Computed properties of Y2OH4 (R-3m)

Y2OH4 was modelled from Ac2SH4 (R-3m; itself a constructed crystal) by replacing Ac by Y, then replacing S by O.

Method
The geometry is from r2SCAN (our DFT code, 500 eV cutoff) under symmetry constraints. Values from the hybrid HSE06 (VASP) and PBEsol (our DFT code) follow a separate relaxation.

Computing times, on virtual CPUs of a shared AMD EPYC server
Method | k-points | One run
r2SCAN (our DFT code) | 8×8×8 | 16 s on 1 CPU
PBEsol (our DFT code) | 8×8×8 | 12 s on 1 CPU
r2SCAN+D3(BJ) (our DFT code) | 8×8×8 | 9 s on 1 CPU
r2SCAN-L (VASP) | 8×8×8 | not given
HSEsol (our DFT code) | 4×4×4 | 17 s on 1 CPU
HSE06 (VASP) | 4×4×4 | not given
One run is the wall time to compute the 7-atom cell from scratch, at fixed geometry with those k-points, plus any analysis of its bands, orbitals and charges, which differs between methods. Semilocal runs correct the energies, forces and stresses of HSEsol (our DFT code) and HSE06 (VASP) for a coarse k-mesh, and a single run's time leaves them out.

A machine-learned potential finds that this structure, once disturbed, distorts and gains at least 39 meV per atom. The HSE06 k-mesh is coarse, which can put its gap about 0.05 eV off.

Structure
The crystal is trigonal (R-3m). Its primitive cell in fractional coordinates:
a, b, c = 3.555, 3.555, 6.562 Å; α, β, γ = 90°, 105.72°, 60°
H 0.727 0.1365 0.5906
H 0.273 0.8635 0.4094
H 0.1548 0.4226 0.7322
H 0.8452 0.5774 0.2678
O 0 0 0
Y 0.4909 0.2546 0.2363
Y 0.5091 0.7454 0.7637

Properties
Property | r2SCAN | HSE06 | PBEsol
Band gap (eV) | 1.44 | 1.79 | 0.68
Formation energy (eV/atom) | −1.403 | −1.359 | −1.333
Volume per atom (Å³) | 9.75 | 9.64 | 9.45
Mean static permittivity | 19.5 | n/a | n/a
Bulk modulus (GPa) | n/a | 110 | 111
Harmonic-mean electron mass (m_e) | 0.946 | 0.862 | 0.843

In r2SCAN the gap is indirect; the valence edge is mainly H s; the conduction edge is mainly Y d. RPA@r2SCAN in the program VASP has no result, as it didn't converge within the allowed steps.

Stability
At 0 K, r2SCAN finds no imaginary vibration at the zone centre, though the machine-learned potential MACE-MPA-0 finds it unstable, with imaginary vibration in a supercell of 56 atoms (down to 42i cm⁻¹).